Relaxed point defects in La2Ti2SiO9 (P21/c)

Each is one defect in a periodic cell, named by the atoms that it adds and removes. Nearby atoms may have rearranged, and its site needn't be the most stable one. Unless it was free, the lattice is the bulk crystal's, which may come from another functional.

O in place of one Ti atom (La16O73Si8Ti15, charge -1, atomic moments summing to 0.9 μB), loosely relaxed in r2SCAN:
112
Lattice="0.9478 0 -9.8831 0 -11.5822 0 -12.8006 0 -0.0777" pbc="T T T"
La -6.474 -4.206 -9.866
O -8.642 -10.986 -9.849
O -0.839 -9.827 -9.825
O -8.625 -8.298 -9.845
O -7.383 -1.812 -9.651
La 0.078 -7.405 -9.563
Si -2.245 -10.592 -9.505
O -8.747 -4.766 -9.457
O -0.027 -2.469 -9.285
O -6.272 -9.065 -9.174
Ti -10.036 -9.686 -9.103
O -6.346 -6.355 -9.043
O -0.049 -5.123 -9.016
Ti -3.726 -1.917 -9.039
O -11.1 -10.968 -8.385
Ti -1.158 -3.855 -8.426
Ti -7.301 -7.654 -8.252
O -4.775 -0.632 -8.344
O -4.847 -3.314 -8.222
O -10.959 -8.325 -8.067
O -2.376 -10.546 -7.878
Si -8.889 -4.837 -7.832
La -11.173 -1.632 -7.757
O -3.658 -7.599 -7.744
La -4.65 -9.907 -7.607
O -2.495 -5.154 -7.509
O -10.305 -4.083 -7.521
O -2.553 -2.419 -7.515
O -8.664 -9.225 -7.359
O -8.821 -6.442 -7.366
O -0.992 -7.517 -7.342
La -6.75 -1.651 -7.315
O -7.614 -3.995 -7.229
La -0.153 -9.995 -7.122
Si -2.43 -6.775 -7.067
O -7.029 -10.724 -6.932
O -9.006 -1.025 -6.925
O -6.292 -8.012 -6.845
O -0.271 -3.324 -6.82
Ti -3.93 -3.85 -6.605
O -0.282 -0.67 -6.527
O -7.969 -9.987 -6.405
Ti -10.181 -7.741 -6.363
O -4.961 -5.146 -5.977
O -11.336 -6.485 -5.875
Ti -1.396 -1.944 -5.947
O -5.075 -2.466 -5.758
O -11.342 -9.157 -5.601
O -2.601 -6.837 -5.447
O -4.019 -9.826 -5.263
La -11.423 -4.213 -5.292
Si -9.19 -1.071 -5.299
La -4.912 -7.378 -5.051
O -10.574 -1.914 -5.067
O -2.756 -0.652 -5.058
O -2.791 -3.371 -5.043
O -1.324 -9.848 -4.923
O -9.176 -8.153 -4.828
La -6.958 -4.276 -4.831
O -7.843 -1.849 -4.777
O -9.341 -11.175 -4.641
Si -2.739 -10.615 -4.629
La -0.426 -7.433 -4.637
O -9.248 -4.803 -4.51
O -0.513 -2.476 -4.343
O -6.59 -9.017 -4.166
O -0.545 -5.142 -4.061
Ti -4.181 -1.946 -4.145
Ti -10.411 -9.719 -3.999
O -6.865 -6.42 -3.983
O -5.234 -0.626 -3.564
Ti -7.803 -7.901 -3.488
Ti -1.635 -3.858 -3.474
O -11.651 -10.894 -3.341
O -5.315 -3.297 -3.275
O -11.581 -8.24 -3.111
O -2.895 -10.563 -3.003
Si -9.391 -4.809 -2.883
La -11.662 -1.578 -2.834
O -4.222 -7.574 -2.653
La -5.171 -10.005 -2.601
O -2.986 -5.139 -2.569
O -10.799 -4.023 -2.587
O -3.029 -2.409 -2.574
O -9.287 -9.166 -2.445
O -1.529 -7.514 -2.424
La -7.196 -1.543 -2.427
O -9.393 -6.372 -2.342
O -8.095 -3.975 -2.321
La -0.728 -9.959 -2.211
Si -2.929 -6.745 -2.092
O -9.474 -1.088 -2.019
O -0.746 -3.31 -1.872
O -7.012 -8.282 -1.717
Ti -4.401 -3.792 -1.658
Ti -10.637 -7.678 -1.581
O -0.788 -0.653 -1.586
O -7.127 -10.963 -1.485
O -5.43 -5.113 -1.055
Ti -1.875 -1.933 -0.997
Ti -8.143 -9.587 -0.882
O -11.792 -6.477 -0.884
O -5.542 -2.414 -0.802
O -11.893 -9.153 -0.694
O -3.044 -6.777 -0.465
La -11.875 -4.204 -0.368
Si -9.613 -1.011 -0.397
O -4.488 -9.78 -0.206
La -5.356 -7.33 -0.199
O -3.267 -3.344 -0.092
O -11.021 -1.78 -0.086
O -3.245 -0.619 -0.08

O in place of one Ti atom (La16O73Si8Ti15, charge -3, atomic moments summing to 0.8 μB), loosely relaxed in r2SCAN:
112
Lattice="0.9478 0 -9.8831 0 -11.5822 0 -12.8006 0 -0.0777" pbc="T T T"
O -8.657 -10.953 -9.86
O -0.858 -9.829 -9.826
La -6.497 -4.254 -9.831
O -7.393 -1.799 -9.705
La 0.051 -7.384 -9.6
Si -2.271 -10.582 -9.512
O -8.779 -4.725 -9.457
O -0.042 -2.442 -9.283
O -6.309 -9.095 -9.169
Ti -3.723 -1.921 -9.06
Ti -9.998 -9.569 -8.954
O -6.448 -6.395 -9.035
O -0.062 -5.099 -9.006
Ti -1.167 -3.833 -8.419
O -4.748 -0.629 -8.422
O -11.081 -10.924 -8.341
Ti -7.402 -7.77 -8.175
O -4.842 -3.324 -8.225
O -11.212 -8.288 -8.076
O -2.401 -10.546 -7.887
Si -8.912 -4.81 -7.831
La -11.177 -1.579 -7.76
O -3.712 -7.565 -7.709
La -4.696 -9.921 -7.54
O -8.893 -8.976 -7.525
O -2.507 -5.132 -7.505
O -10.323 -4.036 -7.531
O -2.557 -2.4 -7.511
O -1.045 -7.506 -7.357
O -8.869 -6.388 -7.357
La -6.751 -1.645 -7.345
La -0.174 -9.958 -7.154
O -7.627 -3.992 -7.228
O -6.964 -10.814 -7.139
Si -2.463 -6.754 -7.057
O -9.02 -1.091 -6.918
O -6.324 -8.042 -6.805
O -0.28 -3.305 -6.814
Ti -3.94 -3.83 -6.604
O -0.299 -0.652 -6.525
Ti -10.156 -7.806 -6.441
O -6.292 -11.216 -6.047
O -4.969 -5.129 -5.98
O -11.331 -6.487 -5.893
Ti -1.403 -1.924 -5.942
O -5.061 -2.452 -5.749
O -11.336 -9.186 -5.628
O -2.607 -6.804 -5.434
La -11.423 -4.245 -5.319
Si -9.191 -1.076 -5.296
O -3.949 -9.74 -5.205
La -4.932 -7.356 -5.058
O -10.599 -1.891 -5.061
O -2.791 -3.36 -5.04
O -2.754 -0.619 -5.033
O -1.28 -9.843 -4.891
O -9.193 -8.149 -4.844
La -6.965 -4.261 -4.841
O -9.302 -11.156 -4.692
La -0.395 -7.422 -4.669
O -7.893 -1.895 -4.719
Si -2.705 -10.58 -4.582
O -9.253 -4.766 -4.505
O -0.527 -2.465 -4.339
O -6.592 -8.983 -4.15
O -0.549 -5.134 -4.059
Ti -4.181 -1.933 -4.137
Ti -10.384 -9.735 -4.047
O -6.892 -6.397 -3.991
Ti -7.838 -7.889 -3.496
Ti -1.641 -3.854 -3.476
O -5.217 -0.636 -3.501
O -11.625 -10.908 -3.349
O -5.312 -3.311 -3.278
O -11.617 -8.26 -3.143
O -2.864 -10.538 -2.96
Si -9.403 -4.808 -2.876
La -11.667 -1.573 -2.842
O -4.256 -7.567 -2.665
La -5.181 -9.998 -2.605
O -3.004 -5.14 -2.568
O -10.803 -4.003 -2.583
O -3.034 -2.408 -2.571
O -9.292 -9.169 -2.493
O -1.56 -7.508 -2.426
O -9.416 -6.371 -2.372
La -7.21 -1.535 -2.393
O -8.105 -3.981 -2.299
La -0.662 -9.938 -2.18
Si -2.966 -6.751 -2.09
O -9.492 -1.06 -2.035
O -0.759 -3.309 -1.87
O -7.035 -8.266 -1.716
Ti -4.414 -3.805 -1.66
Ti -10.699 -7.696 -1.584
O -0.79 -0.65 -1.59
O -7.141 -10.949 -1.519
O -5.444 -5.124 -1.049
Ti -1.882 -1.919 -1.002
Ti -8.177 -9.578 -0.892
O -11.823 -6.416 -0.929
O -5.548 -2.434 -0.81
O -11.897 -9.053 -0.674
O -3.102 -6.779 -0.467
La -11.892 -4.173 -0.362
Si -9.626 -0.968 -0.409
O -4.506 -9.769 -0.218
La -5.441 -7.343 -0.154
O -9.567 -8.262 -0.077
O -3.266 -3.349 -0.099
O -11.033 -1.746 -0.093
O -3.252 -0.613 -0.095

O in place of one Si atom (La16O73Si7Ti16, charge +2), loosely relaxed in r2SCAN:
112
Lattice="0.9478 0 -9.8831 0 -11.5822 0 -12.8006 0 -0.0777" pbc="T T T"
O -8.611 -10.957 -9.827
O -0.824 -9.86 -9.829
O -8.593 -8.192 -9.846
La -6.478 -4.221 -9.838
O -7.377 -1.791 -9.69
La -0.011 -7.395 -9.602
Si -2.231 -10.639 -9.536
O -8.751 -4.784 -9.474
O -0.028 -2.482 -9.304
O -6.329 -9.125 -9.157
Ti -3.691 -1.974 -9.083
Ti -9.967 -9.676 -8.957
O -6.392 -6.415 -8.97
O -0.05 -5.133 -9.014
O -4.729 -0.653 -8.465
Ti -1.163 -3.865 -8.435
O -11.031 -10.941 -8.3
Ti -7.445 -7.701 -8.348
O -4.842 -3.328 -8.22
O -11.145 -8.291 -8.09
O -2.352 -10.619 -7.908
Si -8.889 -4.806 -7.847
La -11.237 -1.643 -7.799
O -3.748 -7.594 -7.68
La -4.579 -10.009 -7.604
O -2.52 -5.155 -7.535
O -10.3 -4.036 -7.548
O -2.545 -2.443 -7.524
O -8.778 -9.103 -7.413
O -1.066 -7.537 -7.369
O -8.86 -6.422 -7.372
O -7.602 -3.988 -7.255
La -6.646 -1.596 -7.344
La -0.209 -9.997 -7.1
Si -2.478 -6.766 -7.081
O -0.251 -3.322 -6.836
O -6.438 -8.175 -6.739
O -9.037 -0.972 -6.73
Ti -10.289 -7.743 -6.571
Ti -3.93 -3.861 -6.612
O -6.558 -10.953 -6.51
O -0.265 -0.682 -6.53
Ti -7.447 -9.538 -5.974
O -4.968 -5.174 -5.985
Ti -1.394 -1.954 -5.955
O -11.342 -6.462 -5.935
O -5.101 -2.496 -5.75
O -11.426 -9.034 -5.566
O -2.62 -6.789 -5.452
La -11.409 -4.253 -5.326
O -9.159 -1.141 -5.339
O -4.001 -9.793 -5.214
O -2.778 -3.361 -5.057
O -10.409 -1.887 -5.132
O -2.768 -0.655 -5.07
La -4.845 -7.37 -5.041
O -9.06 -9.866 -4.911
O -1.319 -9.856 -4.89
O -9.058 -8.359 -4.908
La -6.952 -4.301 -4.899
O -7.966 -1.896 -4.899
La -0.501 -7.402 -4.662
Si -2.732 -10.627 -4.609
O -9.232 -4.839 -4.538
O -0.449 -2.488 -4.369
O -6.693 -9.051 -4.237
O -0.533 -5.138 -4.083
Ti -4.192 -1.956 -4.14
Ti -10.682 -9.539 -3.857
O -6.878 -6.438 -3.94
O -5.279 -0.655 -3.554
Ti -1.63 -3.863 -3.494
O -11.622 -10.946 -3.401
Ti -7.838 -7.772 -3.254
O -5.335 -3.33 -3.293
O -11.694 -8.2 -3.063
O -2.89 -10.607 -2.979
Si -9.37 -4.833 -2.908
La -11.663 -1.641 -2.793
O -4.251 -7.596 -2.683
La -5.136 -10.034 -2.614
O -3.003 -5.156 -2.6
O -10.783 -4.066 -2.606
O -3.034 -2.428 -2.594
O -9.347 -9.118 -2.393
O -1.564 -7.536 -2.415
O -9.328 -6.445 -2.43
La -7.188 -1.609 -2.387
O -8.09 -3.993 -2.328
La -0.769 -9.991 -2.148
Si -2.966 -6.757 -2.114
O -9.469 -1.022 -2.056
O -0.736 -3.324 -1.893
O -6.985 -8.292 -1.715
Ti -4.421 -3.853 -1.68
O -0.757 -0.683 -1.598
O -7.139 -10.965 -1.524
Ti -10.679 -7.701 -1.464
O -5.457 -5.16 -1.053
Ti -1.882 -1.955 -1.027
Ti -8.169 -9.675 -0.86
O -11.8 -6.465 -0.863
O -5.559 -2.476 -0.818
O -11.802 -9.142 -0.651
O -3.099 -6.77 -0.485
La -11.881 -4.199 -0.359
Si -9.603 -0.987 -0.43
O -4.464 -9.805 -0.231
La -5.346 -7.352 -0.136
O -3.263 -3.372 -0.121
O -11.017 -1.732 -0.101
O -3.228 -0.657 -0.131

O in place of one Si atom (La16O73Si7Ti16, charge -2), loosely relaxed in r2SCAN:
112
Lattice="0.9478 0 -9.8831 0 -11.5822 0 -12.8006 0 -0.0777" pbc="T T T"
O -0.833 -9.842 -9.857
O -8.636 -10.944 -9.838
O -8.608 -8.227 -9.832
La -6.493 -4.12 -9.809
La 0.037 -7.403 -9.603
Si -2.246 -10.599 -9.534
O -8.76 -4.759 -9.521
O -7.461 -1.795 -9.515
O -0.058 -2.489 -9.325
O -6.305 -9.103 -9.139
O -0.075 -5.129 -9.053
Ti -3.747 -1.948 -9.075
O -6.424 -6.392 -8.958
Ti -9.983 -9.619 -8.938
O -11.087 -10.912 -8.362
Ti -1.186 -3.864 -8.449
O -4.749 -0.656 -8.389
Ti -7.428 -7.712 -8.279
O -4.807 -3.362 -8.237
O -11.13 -8.271 -8.083
O -2.377 -10.545 -7.909
Si -8.91 -4.82 -7.895
La -11.276 -1.628 -7.832
O -3.767 -7.597 -7.673
La -4.691 -10.019 -7.567
O -10.343 -4.097 -7.602
O -2.495 -5.185 -7.532
O -2.542 -2.444 -7.528
O -1.074 -7.563 -7.384
O -8.884 -6.424 -7.432
O -8.84 -9.129 -7.349
O -7.62 -4.03 -7.292
La -0.18 -9.977 -7.117
Si -2.481 -6.794 -7.068
La -6.797 -1.552 -7.066
O -9.14 -1.256 -6.945
O -0.276 -3.338 -6.847
O -6.531 -8.157 -6.685
Ti -3.905 -3.857 -6.624
O -6.647 -10.88 -6.454
Ti -10.201 -7.719 -6.459
O -0.329 -0.666 -6.548
O -4.929 -5.181 -6.004
O -11.389 -6.472 -5.948
Ti -1.393 -1.971 -5.944
O -9.981 -0.835 -5.857
Ti -7.717 -9.606 -5.761
O -4.942 -2.465 -5.79
O -11.318 -9.095 -5.6
O -2.61 -6.842 -5.442
La -11.393 -4.253 -5.343
O -10.663 -2.003 -5.301
O -3.988 -9.794 -5.2
La -4.906 -7.359 -5.071
O -2.735 -3.395 -5.044
O -2.72 -0.644 -5.032
O -1.293 -9.849 -4.894
O -9.047 -7.966 -4.902
La -6.952 -4.286 -4.923
O -7.479 -2.108 -4.812
O -8.929 -10.533 -4.726
Si -2.711 -10.611 -4.587
La -0.436 -7.424 -4.645
O -9.246 -4.85 -4.509
O -0.472 -2.496 -4.352
O -6.716 -9.016 -4.192
O -0.516 -5.158 -4.064
Ti -4.144 -1.967 -4.144
Ti -10.376 -9.645 -4.004
O -6.788 -6.397 -3.836
Ti -1.613 -3.875 -3.479
O -5.151 -0.622 -3.542
O -11.517 -10.926 -3.414
Ti -7.887 -7.697 -3.335
O -5.257 -3.345 -3.31
O -11.593 -8.219 -3.116
O -2.851 -10.543 -2.961
Si -9.366 -4.808 -2.885
La -11.589 -1.599 -2.859
O -4.234 -7.598 -2.705
La -7.251 -1.565 -2.683
La -5.158 -10.015 -2.598
O -2.977 -5.164 -2.571
O -10.778 -4.028 -2.6
O -2.996 -2.427 -2.582
O -9.3 -9.088 -2.403
O -1.545 -7.541 -2.411
O -9.326 -6.397 -2.369
O -8.092 -3.97 -2.3
La -0.647 -9.983 -2.195
Si -2.957 -6.771 -2.108
O -9.45 -1.063 -1.996
O -0.718 -3.313 -1.888
O -7.001 -8.265 -1.702
Ti -4.442 -3.811 -1.666
O -0.743 -0.674 -1.632
O -7.142 -10.943 -1.548
Ti -10.689 -7.711 -1.531
O -5.463 -5.123 -1.025
Ti -1.877 -1.929 -1.037
Ti -8.151 -9.633 -0.88
O -11.811 -6.445 -0.916
O -5.571 -2.427 -0.838
O -11.838 -9.104 -0.665
O -3.106 -6.815 -0.482
La -11.888 -4.182 -0.373
Si -9.608 -0.989 -0.37
O -4.486 -9.786 -0.243
La -5.412 -7.322 -0.148
O -3.276 -3.359 -0.12
O -11.059 -1.731 -0.146
O -3.225 -0.626 -0.115

O in place of one Si atom (La16O73Si7Ti16, charge -4), loosely relaxed in r2SCAN:
112
Lattice="0.9478 0 -9.8831 0 -11.5822 0 -12.8006 0 -0.0777" pbc="T T T"
O -10.08 -1.803 -9.871
O -0.851 -9.841 -9.826
O -8.593 -8.236 -9.799
La -6.505 -4.121 -9.804
La 0.078 -7.396 -9.558
O -7.337 -1.833 -9.642
Si -2.265 -10.601 -9.518
O -8.76 -4.777 -9.498
O -0.045 -2.449 -9.253
O -6.307 -9.131 -9.134
Ti -3.752 -1.944 -9.056
O -0.063 -5.112 -9.013
Ti -9.877 -9.851 -8.871
O -6.419 -6.412 -8.93
O -11.213 -10.936 -8.361
Ti -1.162 -3.833 -8.417
O -4.756 -0.646 -8.372
Ti -7.432 -7.735 -8.266
O -8.713 -0.129 -8.289
O -4.819 -3.357 -8.231
O -11.101 -8.332 -8.075
O -2.408 -10.544 -7.892
Si -8.915 -4.833 -7.876
O -3.776 -7.601 -7.649
O -10.341 -4.113 -7.565
La -11.17 -1.646 -7.552
La -4.708 -10.008 -7.528
O -2.512 -5.186 -7.511
O -2.569 -2.436 -7.5
O -1.083 -7.558 -7.361
O -8.874 -6.435 -7.409
O -8.833 -9.157 -7.325
O -7.637 -4.012 -7.283
La -0.213 -9.974 -7.115
La -6.855 -1.516 -7.109
Si -2.491 -6.789 -7.046
O -9.064 -0.863 -7.044
O -0.317 -3.345 -6.782
O -6.536 -8.193 -6.669
Ti -3.932 -3.855 -6.61
Ti -10.239 -7.742 -6.502
O -0.374 -0.656 -6.485
O -6.576 -10.89 -6.323
O -11.419 -6.508 -5.98
O -4.961 -5.187 -6.005
Ti -1.434 -1.971 -5.901
O -4.989 -2.47 -5.773
Ti -7.741 -9.658 -5.711
O -11.347 -9.11 -5.59
O -2.628 -6.849 -5.42
La -11.422 -4.257 -5.266
O -10.858 -2.094 -5.211
O -3.995 -9.787 -5.149
La -4.934 -7.366 -5.052
O -2.801 -3.416 -5.024
O -2.771 -0.64 -5.001
O -1.305 -9.862 -4.859
O -9.064 -8.022 -4.896
La -6.985 -4.245 -4.909
O -7.527 -2.093 -4.78
O -8.995 -10.619 -4.737
La -0.437 -7.44 -4.617
Si -2.722 -10.615 -4.539
O -9.242 -4.895 -4.49
O -0.613 -2.49 -4.281
O -6.75 -9.029 -4.169
Ti -4.188 -1.988 -4.116
Ti -10.375 -9.614 -4.01
O -0.572 -5.182 -4.021
O -6.799 -6.392 -3.858
O -5.177 -0.642 -3.49
O -11.522 -10.871 -3.39
Ti -1.657 -3.883 -3.437
Ti -7.926 -7.669 -3.327
O -5.275 -3.371 -3.284
O -11.616 -8.198 -3.086
La -11.465 -1.585 -3.076
O -2.853 -10.553 -2.915
Si -9.367 -4.839 -2.867
O -4.242 -7.607 -2.675
La -5.166 -10.017 -2.596
O -10.784 -4.078 -2.58
La -7.316 -1.577 -2.61
O -3.016 -5.188 -2.537
O -3.027 -2.441 -2.546
O -9.292 -9.039 -2.432
O -1.55 -7.551 -2.382
O -9.306 -6.415 -2.342
O -8.091 -3.997 -2.294
La -0.622 -10.007 -2.132
Si -2.962 -6.79 -2.07
O -9.493 -1.176 -1.918
O -0.78 -3.38 -1.828
O -7 -8.227 -1.706
O -0.725 -0.712 -1.662
O -7.141 -10.922 -1.568
Ti -4.441 -3.809 -1.632
Ti -10.729 -7.762 -1.46
O -5.461 -5.132 -0.986
Ti -1.833 -1.939 -1.009
Ti -8.166 -9.606 -0.906
O -11.793 -6.439 -0.855
O -5.559 -2.428 -0.821
O -11.821 -9.131 -0.629
O -9.66 -10.827 -0.369
O -3.101 -6.838 -0.445
La -11.875 -4.094 -0.349
O -4.501 -9.791 -0.237
Si -9.62 -0.987 -0.24
La -5.411 -7.341 -0.125
O -3.277 -3.359 -0.082
O -3.233 -0.624 -0.094

O in place of one Si atom (La16O73Si7Ti16, charge +1, atomic moments summing to 0.9 μB), loosely relaxed in r2SCAN:
112
Lattice="0.9478 0 -9.8831 0 -11.5822 0 -12.8006 0 -0.0777" pbc="T T T"
O -8.609 -8.183 -9.851
O -8.629 -10.957 -9.839
O -0.833 -9.856 -9.832
La -6.483 -4.151 -9.82
La -0.001 -7.398 -9.609
O -7.439 -1.794 -9.552
Si -2.239 -10.638 -9.541
O -8.766 -4.78 -9.481
O -0.037 -2.49 -9.308
O -6.346 -9.12 -9.159
Ti -3.735 -1.98 -9.078
Ti -9.967 -9.675 -8.967
O -6.418 -6.4 -8.994
O -0.045 -5.14 -9.024
Ti -7.455 -7.691 -8.364
Ti -1.168 -3.869 -8.442
O -4.751 -0.683 -8.408
O -11.048 -10.929 -8.322
O -4.815 -3.366 -8.23
O -11.146 -8.284 -8.099
O -2.36 -10.613 -7.913
Si -8.897 -4.8 -7.855
La -11.266 -1.632 -7.829
O -3.748 -7.607 -7.693
La -4.605 -10.033 -7.627
O -2.489 -5.182 -7.546
O -10.296 -4.013 -7.541
O -2.526 -2.458 -7.53
O -8.794 -9.092 -7.419
O -1.063 -7.561 -7.377
O -8.877 -6.414 -7.381
O -7.6 -4 -7.275
La -0.212 -9.997 -7.105
Si -2.474 -6.787 -7.091
La -6.726 -1.601 -7.146
O -0.244 -3.332 -6.841
O -6.457 -8.147 -6.741
O -9.146 -0.858 -6.669
Ti -10.294 -7.73 -6.583
Ti -3.893 -3.87 -6.623
O -0.284 -0.679 -6.554
O -6.572 -10.916 -6.511
Ti -7.464 -9.511 -5.976
O -11.348 -6.45 -5.953
O -4.918 -5.194 -5.997
Ti -1.38 -1.973 -5.954
O -4.962 -2.489 -5.784
O -11.421 -9.031 -5.573
O -2.612 -6.817 -5.461
La -11.412 -4.24 -5.321
O -9.439 -1.044 -5.339
O -3.994 -9.802 -5.23
O -10.642 -1.753 -5.212
O -2.72 -3.389 -5.053
O -2.722 -0.656 -5.056
La -4.855 -7.366 -5.047
O -9.069 -9.85 -4.911
O -1.312 -9.848 -4.893
O -9.067 -8.346 -4.903
La -6.923 -4.302 -4.912
O -7.48 -2.083 -4.824
La -0.48 -7.393 -4.668
Si -2.724 -10.626 -4.612
O -9.245 -4.841 -4.534
O -0.428 -2.496 -4.363
O -6.704 -9.055 -4.238
O -0.504 -5.149 -4.063
Ti -4.137 -1.978 -4.144
Ti -10.686 -9.545 -3.858
O -6.863 -6.458 -3.877
Ti -1.607 -3.869 -3.483
O -5.173 -0.655 -3.538
O -11.624 -10.946 -3.389
O -5.26 -3.357 -3.306
Ti -7.843 -7.773 -3.241
O -11.694 -8.201 -3.069
O -2.882 -10.578 -2.981
Si -9.369 -4.832 -2.906
La -11.673 -1.632 -2.759
O -4.249 -7.601 -2.687
La -5.145 -10.063 -2.606
O -2.981 -5.167 -2.595
O -10.779 -4.054 -2.604
O -2.993 -2.442 -2.587
La -7.207 -1.625 -2.587
O -9.361 -9.132 -2.393
O -1.562 -7.547 -2.412
O -9.346 -6.45 -2.437
O -8.091 -4.016 -2.304
La -0.763 -9.991 -2.149
Si -2.964 -6.764 -2.115
O -9.461 -1.059 -2.027
O -0.716 -3.317 -1.883
O -6.992 -8.313 -1.71
Ti -4.422 -3.844 -1.671
O -0.767 -0.672 -1.589
O -7.161 -10.973 -1.546
Ti -10.682 -7.694 -1.472
O -5.46 -5.151 -1.043
Ti -1.893 -1.951 -1.024
Ti -8.18 -9.7 -0.866
O -11.804 -6.453 -0.88
O -5.564 -2.465 -0.836
O -11.808 -9.134 -0.657
O -3.105 -6.784 -0.486
La -11.888 -4.189 -0.361
Si -9.598 -1.005 -0.402
O -4.478 -9.809 -0.235
La -5.372 -7.334 -0.143
O -3.259 -3.375 -0.12
O -11.045 -1.721 -0.118
O -3.232 -0.652 -0.133

O in place of one Si atom (La16O73Si7Ti16, charge -1, atomic moments summing to 0.9 μB), loosely relaxed in r2SCAN:
112
Lattice="0.9478 0 -9.8831 0 -11.5822 0 -12.8006 0 -0.0777" pbc="T T T"
O -0.823 -9.856 -9.854
O -8.633 -10.949 -9.833
O -8.614 -8.234 -9.818
La -6.505 -4.128 -9.836
La 0.027 -7.431 -9.594
Si -2.241 -10.603 -9.527
O -8.779 -4.751 -9.527
O -7.473 -1.796 -9.5
O -0.074 -2.499 -9.343
O -6.303 -9.093 -9.135
O -0.08 -5.144 -9.06
Ti -3.749 -1.952 -9.086
O -6.431 -6.388 -8.959
Ti -9.981 -9.628 -8.928
Ti -1.204 -3.891 -8.462
O -4.748 -0.663 -8.383
O -11.047 -10.957 -8.322
Ti -7.43 -7.708 -8.273
O -4.815 -3.357 -8.244
O -11.131 -8.294 -8.076
O -2.366 -10.559 -7.901
Si -8.912 -4.8 -7.9
La -11.327 -1.669 -7.917
O -3.762 -7.604 -7.665
La -4.683 -10.011 -7.565
O -10.331 -4.042 -7.591
O -2.491 -5.196 -7.535
O -2.529 -2.455 -7.539
O -1.063 -7.576 -7.375
O -8.893 -6.399 -7.421
O -8.842 -9.123 -7.34
O -7.625 -3.996 -7.305
La -0.16 -9.992 -7.114
Si -2.47 -6.808 -7.065
La -6.756 -1.55 -7.109
O -0.262 -3.346 -6.87
O -9.185 -1.107 -6.766
O -6.532 -8.157 -6.68
Ti -3.899 -3.86 -6.638
O -0.289 -0.687 -6.567
O -6.66 -10.885 -6.469
Ti -10.199 -7.732 -6.458
O -4.923 -5.175 -6.008
Ti -1.379 -1.978 -5.959
O -11.385 -6.473 -5.941
Ti -7.707 -9.603 -5.753
O -4.943 -2.462 -5.804
O -9.998 -0.761 -5.752
O -11.297 -9.114 -5.594
O -2.599 -6.841 -5.438
La -11.417 -4.269 -5.356
O -3.977 -9.798 -5.203
O -10.612 -1.876 -5.214
La -4.898 -7.365 -5.064
O -2.725 -3.391 -5.06
O -2.702 -0.647 -5.047
O -1.278 -9.86 -4.893
O -9.046 -8 -4.893
La -6.955 -4.289 -4.944
O -7.521 -2.078 -4.877
O -8.887 -10.559 -4.68
Si -2.701 -10.616 -4.591
La -0.425 -7.437 -4.641
O -9.261 -4.83 -4.529
O -0.446 -2.508 -4.374
O -6.703 -9.005 -4.192
Ti -4.14 -1.957 -4.157
O -0.516 -5.165 -4.071
Ti -10.365 -9.652 -3.991
O -6.804 -6.392 -3.838
O -5.159 -0.616 -3.575
Ti -1.615 -3.883 -3.49
O -11.505 -10.945 -3.415
Ti -7.885 -7.698 -3.321
O -5.27 -3.327 -3.328
O -11.588 -8.238 -3.108
O -2.84 -10.557 -2.964
Si -9.375 -4.803 -2.902
La -11.645 -1.6 -2.787
O -4.234 -7.598 -2.699
La -7.258 -1.548 -2.701
La -5.14 -10.019 -2.589
O -2.98 -5.163 -2.584
O -10.795 -4.026 -2.626
O -3.005 -2.423 -2.597
O -9.299 -9.087 -2.391
O -1.544 -7.541 -2.411
O -9.336 -6.387 -2.379
O -8.108 -3.951 -2.326
La -0.642 -9.978 -2.192
Si -2.955 -6.769 -2.107
O -9.46 -1.071 -1.999
O -0.736 -3.31 -1.898
O -6.995 -8.271 -1.701
Ti -4.454 -3.807 -1.682
O -0.762 -0.664 -1.605
O -7.144 -10.946 -1.545
Ti -10.685 -7.731 -1.526
Ti -1.909 -1.927 -1.052
O -5.471 -5.119 -1.043
Ti -8.145 -9.632 -0.869
O -11.82 -6.469 -0.915
O -5.577 -2.425 -0.847
O -11.83 -9.127 -0.657
O -3.103 -6.807 -0.481
La -11.904 -4.232 -0.411
Si -9.603 -0.986 -0.374
O -4.479 -9.785 -0.234
La -5.404 -7.319 -0.136
O -3.283 -3.36 -0.131
O -11.062 -1.723 -0.145
O -3.233 -0.63 -0.117
